Relaxed structures: Pa-3 PdSb2(100) on P42/mnm CoF2(110)

1 cell of PdSb2(100) on 2 of CoF2(110), with [001] along [001]; the film is strained by +0.9% and −2.1% in the plane and +0.8% along its normal. The learned potential PET-MAD placed the film on the substrate, for up to three pairs of terminations. DFT then relaxed up to 6 Å on each side of the interface, with the rest of the substrate held and the rest of the film rigid, and the same atoms of each slab alone.

The interface (24 Co, 48 F, 8 Pd and 16 Sb atoms), relaxed in r2SCAN+rVV10:
96
Lattice="6.3578 0 0 0 6.5501 0 0 0 46.08" pbc="T T F"
F 0.004 6.546 7.124
F 3.183 6.546 7.124
Co 1.594 0.004 8.245
Co 4.773 0.004 8.245
F 1.594 2.069 8.271
F 4.772 2.069 8.271
F 1.592 4.491 8.291
F 4.771 4.491 8.291
Co 0.004 3.278 8.488
Co 3.183 3.278 8.488
F 0.001 0.012 9.682
F 3.18 0.012 9.682
F 0.001 3.269 10.445
F 3.18 3.269 10.445
Co 3.177 0 11.669
Co 6.356 0 11.669
F 1.588 1.29 11.718
F 4.767 1.29 11.718
F 1.589 5.258 11.713
F 4.768 5.258 11.713
Co 1.59 3.274 11.752
Co 4.769 3.274 11.752
F 0 3.275 13.007
F 3.179 3.275 13.007
F 0 0 13.707
F 3.179 0 13.707
Co 1.589 0 14.995
Co 4.768 0 14.995
F 1.589 1.988 14.995
F 4.768 1.988 14.995
Co 0 3.275 14.995
Co 3.179 3.275 14.995
F 1.589 4.562 14.995
F 4.768 4.562 14.995
F 0 0 16.282
F 3.179 0 16.282
F 0 3.275 16.983
F 3.179 3.275 16.983
Co 0 0 18.27
Co 3.179 0 18.27
F 1.589 1.287 18.27
F 4.768 1.287 18.27
Co 1.589 3.275 18.27
Co 4.768 3.275 18.27
F 1.589 5.263 18.27
F 4.768 5.263 18.27
F 0 3.275 19.557
F 3.179 3.275 19.557
F 0 0 20.257
F 3.179 0 20.257
F 1.595 1.964 21.533
F 4.78 1.965 21.525
Co 3.188 3.244 21.559
Co 0.008 3.252 21.557
F 1.604 4.535 21.57
F 4.771 4.537 21.576
Co 1.596 6.527 21.557
Co 4.777 6.529 21.559
F 0.016 6.499 22.857
F 3.191 6.533 22.854
F 0.019 3.137 23.544
F 3.204 3.085 23.555
F 1.67 5.109 24.7
F 4.796 5.104 24.767
F 1.597 1.083 24.935
F 4.849 1.089 24.861
Co 1.614 3.096 24.854
Co 4.781 3.094 24.87
Co 0.054 6.332 24.873
Co 3.232 6.401 24.861
F 0.017 3.041 26.082
F 3.178 3.164 26.142
Sb 0.331 5.207 27.632
Sb 3.458 6.433 27.593
Pd 2.59 4.076 28.462
Pd 5.725 0.877 28.567
Sb 5.037 3.367 29.091
Sb 1.821 1.59 29.151
Sb 1.72 4.827 30.821
Sb 4.874 6.452 30.834
Pd 2.495 0.725 31.61
Pd 5.691 4.004 31.606
Sb 3.307 3.136 32.437
Sb 0.103 1.563 32.454
Sb 0.111 4.82 34.047
Sb 3.297 6.423 34.041
Pd 5.716 0.686 34.86
Pd 2.537 4.011 34.859
Sb 1.699 1.615 35.721
Sb 4.876 3.077 35.725
Sb 2.313 4.846 37.405
Sb 5.489 6.396 37.405
Pd 3.085 0.757 37.826
Pd 6.265 3.935 37.829
Sb 0.836 1.671 38.836
Sb 4.015 3.019 38.84

The strained slab of Pa-3 PdSb2(100) alone (8 Pd and 16 Sb atoms), relaxed in r2SCAN+rVV10:
24
Lattice="6.3578 0 0 0 6.5501 0 0 0 25.6" pbc="T T F"
Sb 0.879 4.864 7.246
Sb 4.058 6.167 7.245
Pd 6.283 0.582 8.205
Pd 3.104 3.899 8.206
Sb 2.339 1.429 8.643
Sb 5.518 3.052 8.644
Sb 1.762 4.757 10.347
Sb 4.941 6.274 10.347
Pd 2.608 0.629 11.18
Pd 5.787 3.851 11.181
Sb 0.184 1.419 11.971
Sb 3.362 3.062 11.97
Sb 0.179 4.713 13.603
Sb 3.364 6.316 13.598
Pd 5.783 0.579 14.416
Pd 2.605 3.904 14.415
Sb 1.767 1.508 15.277
Sb 4.943 2.97 15.281
Sb 2.38 4.739 16.961
Sb 5.557 6.289 16.961
Pd 3.152 0.65 17.382
Pd 6.332 3.828 17.385
Sb 0.903 1.564 18.392
Sb 4.082 2.912 18.396
